Relaxed structures: R-3m MoB2(10-14) on Pmc21 AlGaN2(010) [wurtzite (10-10)]

2 cells of MoB2(10-14) on 3 of AlGaN2(010), with [1-210] along [100]; the film is strained by +4.4% and −2.0% in the plane and −0.2% along its normal. The learned potential PET-MAD placed the film on the substrate, for up to three pairs of terminations. DFT then relaxed up to 6 Å on each side of the interface, with the rest of the substrate held and the rest of the film rigid, and the same atoms of each slab alone.

The interface (24 Al, 40 B, 24 Ga, 20 Mo and 48 N atoms), relaxed in r2SCAN+rVV10:
156
Lattice="3.1415 0 0 0 15.2632 0 0 0 44.8" pbc="T T F"
N 0 1.965 6.538
N 0 7.053 6.538
N 0 12.14 6.538
Ga 3.141 0.17 6.752
Ga 3.141 5.258 6.752
Ga 3.141 10.345 6.752
Al 1.572 2.531 7.301
Al 1.572 7.619 7.301
Al 1.572 12.707 7.301
N 1.571 4.422 7.407
N 1.571 9.51 7.407
N 1.571 14.598 7.407
N 1.57 1.895 9.143
N 1.57 6.983 9.143
N 1.57 12.07 9.143
Al 1.571 0.012 9.227
Al 1.571 5.1 9.227
Al 1.571 10.187 9.227
Ga 3.141 2.53 10.07
N 3.141 4.499 10.052
Ga 3.141 7.618 10.07
N 3.141 9.587 10.052
Ga 3.141 12.706 10.07
N 3.141 14.674 10.052
Ga 0 0.002 11.91
N 0 1.963 11.939
Ga 0 5.09 11.91
N 0 7.051 11.939
Ga 0 10.178 11.91
N 0 12.139 11.939
Al 1.571 2.544 12.811
N 1.571 4.433 12.848
Al 1.571 7.632 12.811
N 1.571 9.52 12.848
Al 1.571 12.72 12.811
N 1.571 14.608 12.848
Al 1.571 0 14.614
N 1.571 1.889 14.576
Al 1.571 5.088 14.614
N 1.571 6.976 14.576
Al 1.571 10.176 14.614
N 1.571 12.064 14.576
Ga 0 2.546 15.515
N 0 4.507 15.486
Ga 0 7.634 15.515
N 0 9.595 15.486
Ga 0 12.722 15.515
N 0 14.683 15.486
Ga 0 0.002 17.345
Ga 0 5.09 17.345
Ga 0 10.178 17.345
N 0 1.963 17.374
N 0 7.051 17.374
N 0 12.139 17.374
Al 1.571 2.544 18.246
Al 1.571 7.632 18.246
Al 1.571 12.72 18.246
N 1.571 4.433 18.284
N 1.571 9.52 18.284
N 1.571 14.608 18.284
Al 1.571 0 20.049
N 1.571 1.889 20.011
Al 1.571 5.088 20.049
N 1.571 6.976 20.011
Al 1.571 10.176 20.049
N 1.571 12.064 20.011
Ga 0 2.546 20.95
N 0 4.507 20.921
Ga 0 7.634 20.95
N 0 9.595 20.921
Ga 0 12.722 20.95
N 0 14.683 20.921
Ga 0 0.006 22.768
N 0 1.972 22.802
Ga 0 5.089 22.823
N 0 7.042 22.794
Ga 3.141 10.189 22.763
N 0 12.146 22.799
Al 1.571 2.561 23.652
Al 1.57 7.633 23.657
N 1.57 9.529 23.676
Al 1.571 12.737 23.674
N 1.571 14.622 23.685
N 1.571 4.436 23.809
N 1.57 1.835 25.404
N 1.57 6.946 25.403
Al 1.57 10.278 25.41
N 1.57 12.143 25.438
Al 1.57 15.193 25.467
Al 1.57 5.085 25.651
N 3.141 9.642 26.218
Ga 3.141 2.498 26.256
Ga 3.141 7.689 26.267
N 3.141 14.697 26.343
Ga 3.141 12.684 26.494
N 0 4.471 26.555
B 3.141 15.153 27.838
B 3.141 3.686 28.05
Mo 1.571 9.472 28.206
Mo 1.57 1.771 28.259
B 3.141 7.686 28.318
B 3.141 11.223 28.351
B 1.57 14.879 28.794
B 1.57 7.321 28.94
B 1.57 3.835 29.04
B 1.57 11.469 29.129
Mo 3.141 5.616 29.161
Mo 3.141 13.2 29.176
Mo 3.141 0.755 30.442
B 1.57 2.517 30.36
B 1.57 10.119 30.423
B 1.57 6.595 30.544
Mo 0 8.361 30.491
B 1.57 14.265 30.493
B 3.141 6.247 31.332
B 3.141 13.921 31.336
B 3.141 2.698 31.429
Mo 1.57 4.478 31.401
Mo 1.57 12.125 31.412
B 3.141 10.339 31.464
B 0 1.376 32.696
B 0 9.015 32.734
Mo 1.571 7.236 32.772
Mo 1.571 14.869 32.781
B 3.141 5.461 32.876
B 3.141 13.107 32.87
Mo 3.14 3.34 33.718
B 1.57 5.116 33.652
Mo 3.14 10.972 33.718
B 1.57 12.748 33.652
B 1.571 1.567 33.777
B 1.571 9.199 33.777
B 1.571 0.223 35.031
B 1.571 7.855 35.031
Mo 0.001 6.084 35.087
Mo 0.001 13.715 35.087
B 1.57 4.304 35.194
B 1.57 11.935 35.194
Mo 1.571 2.185 36.039
B 3.14 3.959 35.994
Mo 1.571 9.817 36.039
B 3.14 11.591 35.994
B 3.14 0.439 36.084
B 3.14 8.07 36.084
Mo 1.571 4.958 37.347
Mo 1.571 12.59 37.347
B 0 6.679 37.477
B 0 14.31 37.477
B 3.139 3.33 37.761
B 3.139 10.961 37.761
B 1.571 7.096 38.126
B 1.571 14.727 38.126
Mo 0 1.146 38.235
Mo 0 8.778 38.235
B 1.569 2.825 38.288
B 1.569 10.456 38.288

The strained slab of R-3m MoB2(10-14) alone (40 B and 20 Mo atoms), relaxed in r2SCAN+rVV10:
60
Lattice="3.1415 0 0 0 15.2632 0 0 0 24" pbc="T T F"
B 3.141 0.147 6.941
B 3.141 7.778 6.941
Mo 1.57 1.853 7.044
Mo 1.57 9.484 7.044
B 3.141 3.511 7.132
B 3.141 11.142 7.133
B 1.57 7.265 7.422
B 1.57 14.897 7.421
B 1.57 3.929 7.768
B 1.57 11.561 7.768
Mo 3.141 5.665 7.907
Mo 3.141 13.297 7.907
Mo 3.141 0.772 9.223
B 1.57 2.528 9.169
Mo 3.141 8.404 9.223
B 1.57 10.16 9.169
B 1.57 6.658 9.251
B 1.57 14.29 9.251
B 3.141 6.286 10.048
B 3.141 13.918 10.048
B 3.141 2.739 10.209
Mo 1.57 4.518 10.187
B 3.141 10.371 10.209
Mo 1.57 12.15 10.187
B 0 1.409 11.474
Mo 1.57 7.273 11.526
B 0 9.04 11.474
Mo 1.57 14.904 11.526
B 3.141 5.515 11.617
B 3.141 13.147 11.617
B 1.57 5.151 12.401
B 1.57 12.782 12.401
B 1.571 1.602 12.526
Mo 3.14 3.375 12.467
B 1.571 9.233 12.526
Mo 3.14 11.006 12.467
B 1.571 0.258 13.78
Mo 0.001 6.118 13.836
B 1.571 7.889 13.78
Mo 0.001 13.75 13.836
B 1.57 4.338 13.943
B 1.57 11.97 13.943
B 3.14 3.994 14.743
B 3.14 11.626 14.743
B 3.14 0.473 14.833
Mo 1.571 2.22 14.788
B 3.14 8.105 14.833
Mo 1.571 9.851 14.788
Mo 1.571 4.993 16.096
Mo 1.571 12.624 16.096
B 3.141 6.713 16.226
B 3.141 14.345 16.226
B 3.139 3.364 16.511
B 3.139 10.996 16.511
B 1.571 7.13 16.875
B 1.571 14.762 16.875
Mo 0 1.181 16.984
B 1.569 2.859 17.037
Mo 0 8.812 16.984
B 1.569 10.491 17.037
